Relaxed surfaces of CaSiN2 (Pna21)

Miller indices refer to the conventional cell with roughly a = 5.4 Å, b = 7.0 Å, c = 5.1 Å. A slab's termination, or an adsorbate's site, needn't be the most stable one. Unless it was free, the lattice is the bulk crystal's, which may come from another functional.

A (010) slab (8 Ca, 16 N and 8 Si atoms), relaxed in r2SCAN:
32
Lattice="5.1647 0 0 0 5.264 0 0 0 28.546" pbc="T T F"
N 2.307 3.238 7.577
Ca 5.02 2.948 7.661
Si 2.687 4.689 8.248
N 4.29 5.186 8.305
N 1.693 0.107 9.418
Si 5.159 0.347 9.74
Ca 2.453 2.234 9.683
N 4.882 2.055 10.032
N 4.842 4.676 11.183
Si 5.163 2.973 11.502
Ca 2.437 4.909 11.633
N 1.672 2.715 11.92
N 4.257 2.592 12.947
Ca 5.019 0.402 13.349
Si 2.576 2.358 13.355
N 2.262 0.684 13.764
N 2.262 3.316 14.782
Ca 5.019 3.034 15.197
Si 2.576 4.99 15.191
N 4.257 5.224 15.599
N 1.672 0.083 16.626
Ca 2.437 2.277 16.913
Si 5.163 0.341 17.044
N 4.842 2.044 17.363
N 4.882 4.687 18.514
Si 5.159 2.979 18.806
Ca 2.453 4.866 18.863
N 1.693 2.739 19.128
N 4.29 2.554 20.241
Si 2.687 2.057 20.298
Ca 5.02 0.316 20.886
N 2.307 0.606 20.969

A (110) slab (12 Ca, 24 N and 12 Si atoms), relaxed in r2SCAN with the first 16 atoms held:
48
Lattice="5.1647 0 0 0 8.9927 0 0 0 27.2703" pbc="T T F"
Ca 5.031 2.565 11.778
Si 2.593 0.694 12.34
N 2.271 2.412 12.268
N 4.283 0.513 12.749
Si 0.011 5.539 12.824
N 1.701 5.094 12.867
Si 2.593 3.705 13.412
N 4.283 4.15 13.369
N 1.701 8.731 13.487
Si 0.011 8.551 13.896
N 4.853 6.833 13.968
Ca 2.448 6.679 14.458
Ca 5.031 2.583 15.011
N 2.271 3.096 15.02
N 4.853 0.237 15.484
Ca 2.448 0.75 15.492
Ca 5.065 8.579 7.356
N 2.211 8.411 7.931
N 4.354 6.707 8.572
Si 2.704 6.934 8.553
N 1.693 2.107 8.751
Si 0.084 2.453 8.79
N 4.271 1.103 9.004
Si 2.569 0.691 9.106
N 1.744 5.859 9.357
N 4.846 3.9 9.556
Si 0.039 5.614 9.63
Ca 2.493 3.759 10.158
N 2.326 0.016 10.696
Ca 5.049 8.5 10.73
N 4.826 6.167 11.217
Ca 2.496 6.766 11.53
Ca 5.065 5.703 16.27
Si 2.643 3.76 16.601
N 2.342 5.493 16.558
N 4.337 3.552 16.873
N 1.672 8.19 17.066
Si 5.163 8.708 17.155
N 4.235 7.335 17.649
N 1.788 2.762 17.738
Si 2.563 6.83 17.738
Si 0.058 2.771 18.17
N 4.844 1.041 18.255
Ca 2.509 0.632 18.751
N 2.211 6.419 19.363
N 4.957 3.835 19.525
Ca 2.378 4.152 19.59
Ca 4.971 6.258 19.623

A (210) slab (20 Ca, 40 N and 20 Si atoms), relaxed in r2SCAN with the first 28 atoms held:
80
Lattice="5.1647 0 0 0 15.5031 0 0 0 26.8888" pbc="T T F"
Ca 2.448 13.808 11.314
Ca 5.031 0.199 11.356
N 2.271 0.69 11.506
N 4.853 4.572 11.523
N 1.701 6.53 11.584
Si 0.011 6.244 11.927
Ca 2.448 4.29 11.952
N 1.701 11.85 12.461
Si 0.011 12.289 12.543
Si 2.593 10.363 12.603
N 4.283 10.803 12.685
Si 2.593 0.906 13.219
Ca 5.031 2.86 13.194
N 4.283 0.62 13.562
N 2.271 2.577 13.623
N 4.853 6.459 13.64
Ca 2.448 6.95 13.79
Ca 5.031 8.844 13.832
N 2.271 9.336 13.982
N 4.853 13.217 13.998
N 1.701 15.175 14.059
Ca 2.448 12.935 14.428
Si 0.011 14.889 14.402
N 1.701 4.992 14.937
Si 0.011 5.431 15.018
Si 2.593 3.506 15.079
N 4.283 3.945 15.16
Si 2.593 9.551 15.695
N 1.8 9.973 7.658
Si 0.178 10.29 7.865
N 4.374 8.94 8.002
Si 2.735 8.701 8.145
Ca 5.073 1.407 8.214
Ca 2.442 4.648 8.47
N 2.251 0.917 8.59
N 4.852 4.48 8.558
Si 2.73 14.825 8.648
N 4.368 14.56 8.675
Ca 5.065 6.768 8.934
N 2.33 7.293 8.945
N 4.948 11.574 8.863
N 1.76 13.549 9.099
Ca 2.571 11.358 9.422
Si 0.07 13.236 9.382
N 1.68 3.202 10.055
Si 5.152 3.669 10.062
Si 2.598 1.764 10.158
N 4.285 2.149 10.241
Si 2.625 7.685 10.75
Ca 5.054 9.689 10.792
N 4.307 7.466 11.05
N 2.333 9.429 11.001
N 4.859 13.271 11.078
Ca 5.027 11.443 15.791
N 4.276 9.21 15.895
N 2.282 11.219 16.058
N 4.841 15.107 16.119
Ca 5.054 2.07 16.209
Ca 2.438 0.086 16.365
N 2.319 2.426 16.391
N 4.87 6.347 16.53
N 1.706 8.305 16.497
Ca 2.423 6.014 16.935
Si 5.162 8.088 16.927
N 1.642 13.606 17.401
Si 5.125 14.024 17.501
Si 2.522 12.091 17.591
N 4.207 12.581 17.6
Si 2.562 2.716 18.129
N 4.292 2.374 18.447
N 2.191 4.325 18.521
Ca 4.99 4.69 18.572
N 4.887 8.559 18.571
Ca 2.318 8.894 18.736
N 1.735 1.259 18.765
Si 0.082 1.073 18.863
N 2.192 11.172 18.998
N 4.739 14.974 18.97
Ca 4.912 10.908 19.152
Ca 2.422 14.513 19.402
